Relaxed structures from a DFT study of NH3 adsorbed on bare RuAl(110)

They can include metastable forms and reference structures, such as a clean host or a free molecule. Learned potentials proposed many of the starting structures, and made any amorphous part.

A slab (Al32H3NRu32), relaxed in r2SCAN+rVV10 with the first 32 atoms held:
68
Lattice="11.9071 0 0 -5.9535 8.4196 0 0 0 23" pbc="T T F"
Al 1.488 0 5
Al 4.465 0 5
Al 7.442 0 5
Al 10.419 0 5
Ru 0 2.105 5
Ru 2.977 2.105 5
Ru 5.954 2.105 5
Ru 8.93 2.105 5
Al -1.488 4.21 5
Al 1.488 4.21 5
Al 4.465 4.21 5
Al 7.442 4.21 5
Ru -2.977 6.315 5
Ru 0 6.315 5
Ru 2.977 6.315 5
Ru 5.954 6.315 5
Ru 0 0 7.105
Ru 2.977 0 7.105
Ru 5.954 0 7.105
Ru 8.93 0 7.105
Al -1.488 2.105 7.105
Al 1.488 2.105 7.105
Al 4.465 2.105 7.105
Al 7.442 2.105 7.105
Ru -2.977 4.21 7.105
Ru 0 4.21 7.105
Ru 2.977 4.21 7.105
Ru 5.954 4.21 7.105
Al -4.465 6.315 7.105
Al -1.488 6.315 7.105
Al 1.488 6.315 7.105
Al 4.465 6.315 7.105
Al 4.458 0.004 9.186
Al 7.449 0.004 9.188
Ru 0 2.099 9.19
Ru 2.973 2.113 9.19
Ru 5.954 2.111 9.196
Ru 8.935 2.114 9.192
Al -1.474 4.21 9.186
Al 1.475 4.21 9.187
Al 4.481 4.21 9.214
Al 7.426 4.211 9.215
Ru -2.973 6.307 9.19
Ru 0 6.321 9.19
Ru 2.972 6.307 9.191
Ru 5.954 6.31 9.196
Al -4.457 8.417 9.186
Al 4.458 8.417 9.188
Ru 2.977 0 11.297
Ru 5.949 0.006 11.274
Ru 8.93 0.001 11.293
Al -1.478 2.092 11.288
Al 1.482 2.098 11.286
Al 4.458 2.114 11.266
Al 7.445 2.109 11.27
Ru -2.941 4.204 11.267
Ru 0 4.21 11.306
Ru 2.943 4.211 11.268
Al -4.454 6.304 11.267
Al -1.483 6.321 11.286
Al 1.48 6.326 11.288
Al 4.457 6.311 11.27
Ru 5.959 8.41 11.274
Ru 5.953 4.212 11.435
N 5.957 4.23 13.659
H 5.16 3.724 14.025
H 6.803 3.803 14.019
H 5.912 5.179 14.011

A slab (Al32H3NRu32), relaxed in r2SCAN+rVV10 with the first 32 atoms held:
68
Lattice="11.9071 0 0 -5.9535 8.4196 0 0 0 23" pbc="T T F"
Al 1.488 0 5
Al 4.465 0 5
Al 7.442 0 5
Al 10.419 0 5
Ru 0 2.105 5
Ru 2.977 2.105 5
Ru 5.954 2.105 5
Ru 8.93 2.105 5
Al -1.488 4.21 5
Al 1.488 4.21 5
Al 4.465 4.21 5
Al 7.442 4.21 5
Ru -2.977 6.315 5
Ru 0 6.315 5
Ru 2.977 6.315 5
Ru 5.954 6.315 5
Ru 0 0 7.105
Ru 2.977 0 7.105
Ru 5.954 0 7.105
Ru 8.93 0 7.105
Al -1.488 2.105 7.105
Al 1.488 2.105 7.105
Al 4.465 2.105 7.105
Al 7.442 2.105 7.105
Ru -2.977 4.21 7.105
Ru 0 4.21 7.105
Ru 2.977 4.21 7.105
Ru 5.954 4.21 7.105
Al -4.465 6.315 7.105
Al -1.488 6.315 7.105
Al 1.488 6.315 7.105
Al 4.465 6.315 7.105
Al 1.481 0.004 9.186
Al 4.473 0.004 9.188
Ru -0.004 2.113 9.19
Ru 2.977 2.11 9.196
Ru 5.959 2.113 9.191
Ru 8.931 2.099 9.19
Al -1.503 4.21 9.185
Al 1.505 4.209 9.215
Al 4.45 4.21 9.214
Al 7.456 4.21 9.187
Ru -2.977 6.321 9.19
Ru -0.004 6.306 9.192
Ru 2.976 6.309 9.196
Ru 5.958 6.306 9.19
Al 1.482 8.416 9.188
Al 4.472 8.416 9.186
Ru 0.001 0.001 11.297
Ru 2.971 0.009 11.274
Ru 5.955 -0.001 11.293
Al 1.478 2.118 11.268
Al 4.474 2.108 11.268
Al 7.45 2.095 11.287
Al 10.413 2.098 11.286
Ru -2.977 4.21 11.307
Ru -0.038 4.216 11.265
Ru 5.986 4.208 11.269
Al -4.46 6.322 11.286
Al -1.499 6.329 11.288
Al 1.485 6.309 11.273
Al 4.474 6.307 11.264
Ru 2.98 8.414 11.274
Ru 2.978 4.209 11.435
N 2.951 4.196 13.659
H 3.247 3.296 14.016
H 2.015 4.38 14.002
H 3.575 4.9 14.036

A slab (Al32H3NRu32), relaxed in r2SCAN+rVV10 with the first 32 atoms held:
68
Lattice="11.9071 0 0 -5.9535 8.4196 0 0 0 23" pbc="T T F"
Al 1.488 0 5
Al 4.465 0 5
Al 7.442 0 5
Al 10.419 0 5
Ru 0 2.105 5
Ru 2.977 2.105 5
Ru 5.954 2.105 5
Ru 8.93 2.105 5
Al -1.488 4.21 5
Al 1.488 4.21 5
Al 4.465 4.21 5
Al 7.442 4.21 5
Ru -2.977 6.315 5
Ru 0 6.315 5
Ru 2.977 6.315 5
Ru 5.954 6.315 5
Ru 0 0 7.105
Ru 2.977 0 7.105
Ru 5.954 0 7.105
Ru 8.93 0 7.105
Al -1.488 2.105 7.105
Al 1.488 2.105 7.105
Al 4.465 2.105 7.105
Al 7.442 2.105 7.105
Ru -2.977 4.21 7.105
Ru 0 4.21 7.105
Ru 2.977 4.21 7.105
Ru 5.954 4.21 7.105
Al -4.465 6.315 7.105
Al -1.488 6.315 7.105
Al 1.488 6.315 7.105
Al 4.465 6.315 7.105
Al 1.481 0.004 9.186
Al 4.472 0.004 9.187
Ru -0.004 2.113 9.19
Ru 2.977 2.111 9.196
Ru 5.958 2.113 9.192
Ru 8.931 2.099 9.19
Al -1.502 4.21 9.187
Al 1.504 4.21 9.215
Al 4.449 4.21 9.215
Al 7.456 4.209 9.187
Ru -2.977 6.32 9.19
Ru -0.004 6.306 9.191
Ru 2.977 6.309 9.196
Ru 5.958 6.307 9.19
Al 1.481 8.416 9.188
Al 4.473 8.416 9.186
Ru 0 0 11.297
Ru 2.972 0.005 11.274
Ru 5.953 0 11.293
Al 1.481 2.113 11.266
Al 4.468 2.108 11.27
Al 7.452 2.091 11.288
Al 10.413 2.096 11.286
Ru -2.977 4.209 11.306
Ru -0.034 4.211 11.267
Ru 5.989 4.203 11.267
Al -4.46 6.32 11.286
Al -1.497 6.325 11.288
Al 1.48 6.31 11.27
Al 4.477 6.303 11.266
Ru 2.982 8.409 11.274
Ru 2.976 4.211 11.435
N 2.978 4.232 13.659
H 2.156 3.764 14.022
H 3.801 3.767 14.023
H 2.975 5.183 14.009

A slab (Al32H3NRu32), relaxed in rev-vdW-DF2 with the first 32 atoms held:
68
Lattice="11.9714 0 0 -5.9857 8.465 0 0 0 23.1242" pbc="T T F"
Al 1.496 0 5.027
Al 4.489 0 5.027
Al 7.482 0 5.027
Al 10.475 0 5.027
Ru 0 2.116 5.027
Ru 2.993 2.116 5.027
Ru 5.986 2.116 5.027
Ru 8.978 2.116 5.027
Al -1.496 4.233 5.027
Al 1.496 4.233 5.027
Al 4.489 4.233 5.027
Al 7.482 4.233 5.027
Ru -2.993 6.349 5.027
Ru 0 6.349 5.027
Ru 2.993 6.349 5.027
Ru 5.986 6.349 5.027
Ru 0 0 7.143
Ru 2.993 0 7.143
Ru 5.986 0 7.143
Ru 8.978 0 7.143
Al -1.496 2.116 7.143
Al 1.496 2.116 7.143
Al 4.489 2.116 7.143
Al 7.482 2.116 7.143
Ru -2.993 4.233 7.143
Ru 0 4.233 7.143
Ru 2.993 4.233 7.143
Ru 5.986 4.233 7.143
Al -4.489 6.349 7.143
Al -1.496 6.349 7.143
Al 1.496 6.349 7.143
Al 4.489 6.349 7.143
Al 4.483 0.004 9.229
Al 7.488 0.004 9.23
Ru 0 2.111 9.239
Ru 2.989 2.124 9.239
Ru 5.986 2.124 9.243
Ru 8.983 2.125 9.24
Al -1.485 4.233 9.228
Al 1.484 4.233 9.227
Ru -2.988 6.341 9.239
Ru 2.989 6.34 9.24
Ru 5.986 6.342 9.243
Ru 0 6.354 9.24
Al -4.482 8.462 9.229
Al 4.483 8.462 9.23
Al 4.507 4.232 9.261
Al 7.465 4.233 9.26
Ru 2.993 0 11.338
Ru 5.982 0.004 11.317
Ru 8.978 -0.001 11.334
Al 4.484 2.123 11.345
Al 7.486 2.118 11.347
Ru -2.958 4.228 11.315
Ru -0.001 4.232 11.343
Ru 2.956 4.232 11.313
Al -4.479 6.341 11.344
Al 4.481 6.344 11.349
Ru 5.989 8.456 11.317
Al -1.488 2.103 11.371
Al 1.49 2.107 11.37
Al -1.492 6.356 11.369
Al 1.489 6.359 11.371
Ru 5.986 4.234 11.475
N 5.974 4.257 13.71
H 6.734 3.686 14.088
H 5.087 3.895 14.068
H 6.092 5.208 14.069

A slab (Al32H3NRu32), relaxed in vdW-DF2 with the first 32 atoms held:
68
Lattice="12.2309 0 0 -6.1155 8.6486 0 0 0 23.6256" pbc="T T F"
Al 1.528 0 5.136
Al 4.586 0 5.136
Al 7.644 0 5.136
Al 10.702 0 5.136
Ru 0 2.162 5.136
Ru 3.058 2.162 5.136
Ru 6.116 2.162 5.136
Ru 9.173 2.162 5.136
Al -1.529 4.324 5.136
Al 1.529 4.324 5.136
Al 4.586 4.324 5.136
Al 7.644 4.324 5.136
Ru -3.058 6.487 5.136
Ru 0 6.487 5.136
Ru 3.058 6.487 5.136
Ru 6.116 6.487 5.136
Ru 0 0 7.298
Ru 3.058 0 7.298
Ru 6.116 0 7.298
Ru 9.173 0 7.298
Al -1.528 2.162 7.298
Al 1.529 2.162 7.298
Al 4.586 2.162 7.298
Al 7.644 2.162 7.298
Ru -3.058 4.324 7.298
Ru 0 4.324 7.298
Ru 3.058 4.324 7.298
Ru 6.116 4.324 7.298
Al -4.586 6.487 7.298
Al -1.528 6.487 7.298
Al 1.529 6.487 7.298
Al 4.586 6.487 7.298
Al 4.581 0.004 9.428
Al 7.65 0.004 9.429
Ru 0 2.158 9.436
Ru 3.054 2.17 9.435
Ru 6.115 2.172 9.441
Ru 9.177 2.171 9.436
Al -1.518 4.324 9.427
Al 1.517 4.325 9.426
Ru -3.054 6.479 9.434
Ru 0 6.49 9.437
Ru 3.054 6.478 9.436
Ru 6.115 6.477 9.441
Al -4.58 8.646 9.428
Al 4.581 8.645 9.429
Al 4.607 4.324 9.463
Al 7.624 4.325 9.463
Ru 3.058 0.001 11.587
Ru 6.112 0.001 11.568
Ru 9.173 -0.001 11.582
Al 1.523 2.153 11.611
Al 4.582 2.167 11.584
Al 7.649 2.162 11.584
Al 10.709 2.15 11.612
Ru -3.024 4.321 11.565
Ru -0.001 4.324 11.59
Ru 3.022 4.323 11.562
Al -4.577 6.482 11.581
Al -1.525 6.493 11.611
Al 1.523 6.496 11.612
Al 4.58 6.484 11.587
Ru -6.112 8.643 11.568
Ru 6.117 4.325 11.732
N 6.1 4.344 14.068
H 6.801 3.711 14.448
H 5.19 4.057 14.422
H 6.295 5.274 14.432

A slab (Al32H3NRu32), relaxed in RPBE with the first 32 atoms held:
68
Lattice="12.0857 0 0 -6.0428 8.5458 0 0 0 23.345" pbc="T T F"
Al 1.51 0 5.075
Al 4.532 0 5.075
Al 7.554 0 5.075
Al 10.575 0 5.075
Ru 0 2.137 5.075
Ru 3.022 2.137 5.075
Ru 6.043 2.137 5.075
Ru 9.064 2.137 5.075
Al -1.51 4.273 5.075
Al 1.51 4.273 5.075
Al 4.532 4.273 5.075
Al 7.554 4.273 5.075
Ru -3.022 6.41 5.075
Ru 0 6.41 5.075
Ru 3.022 6.41 5.075
Ru 6.043 6.41 5.075
Ru 0 0 7.212
Ru 3.022 0 7.212
Ru 6.043 0 7.212
Ru 9.064 0 7.212
Al -1.51 2.137 7.212
Al 1.51 2.137 7.212
Al 4.532 2.137 7.212
Al 7.554 2.137 7.212
Ru -3.022 4.273 7.212
Ru 0 4.273 7.212
Ru 3.022 4.273 7.212
Ru 6.043 4.273 7.212
Al -4.532 6.41 7.212
Al -1.51 6.41 7.212
Al 1.51 6.41 7.212
Al 4.532 6.41 7.212
Al 4.524 0.004 9.324
Al 7.561 0.004 9.324
Ru 0 2.131 9.321
Ru 3.018 2.147 9.322
Ru 6.043 2.143 9.327
Ru 9.068 2.147 9.322
Al -1.496 4.273 9.322
Al 1.496 4.274 9.322
Ru -3.018 6.401 9.321
Ru 0 6.416 9.321
Ru 3.018 6.4 9.323
Ru 6.043 6.405 9.327
Al -4.524 8.544 9.323
Al 4.524 8.543 9.324
Al 4.553 4.274 9.356
Al 7.533 4.274 9.356
Ru 6.039 0.004 11.432
Al 4.528 2.146 11.435
Al 7.557 2.139 11.435
Ru -2.988 4.269 11.426
Ru 2.986 4.273 11.425
Al -4.523 6.402 11.432
Al 4.526 6.404 11.438
Ru -6.039 8.539 11.431
Ru 3.022 0.001 11.455
Ru 9.064 0 11.45
Al -1.502 2.126 11.455
Al 1.504 2.129 11.454
Ru 0 4.273 11.461
Al -1.506 6.416 11.453
Al 1.504 6.419 11.455
Ru 6.045 4.275 11.607
N 6.043 4.291 13.887
H 6.183 5.235 14.248
H 6.79 3.703 14.26
H 5.154 3.947 14.253
